Relaxed structures from a DFT study of gaseous IrFCl3; name: trichlorofluoroiridium

They can include metastable forms and fragments. An ion may have rearranged or come apart. Learned potentials proposed many of the starting structures.

The neutral form of IrFCl3 (3 Cl, 1 F and 1 Ir atoms, quartet), relaxed in ωB97X-D3(BJ):
5
pbc="F F F"
Ir -0.031 0.011 -0.012
F -1.782 0.422 -0.511
Cl -0.25 1.441 1.657
Cl 2.036 -0.438 0.546
Cl 0.026 -1.436 -1.68

The cation of IrFCl3 (3 Cl, 1 F and 1 Ir atoms, charge +1, singlet), relaxed in ωB97X-D3(BJ):
5
pbc="F F F"
Ir -0.04 -0.168 0.115
F -0.38 -1.63 1.115
Cl -0.835 1.685 0.845
Cl 2.028 0.319 -0.174
Cl -0.773 -0.205 -1.9

The anion of IrFCl3 (3 Cl, 1 F and 1 Ir atoms, charge -1, triplet), relaxed in ωB97X-D3(BJ):
5
pbc="F F F"
Ir -0.044 0.012 -0.011
F -1.852 0.472 -0.489
Cl -0.12 1.6 1.61
Cl 2.08 -0.531 0.543
Cl -0.064 -1.553 -1.654
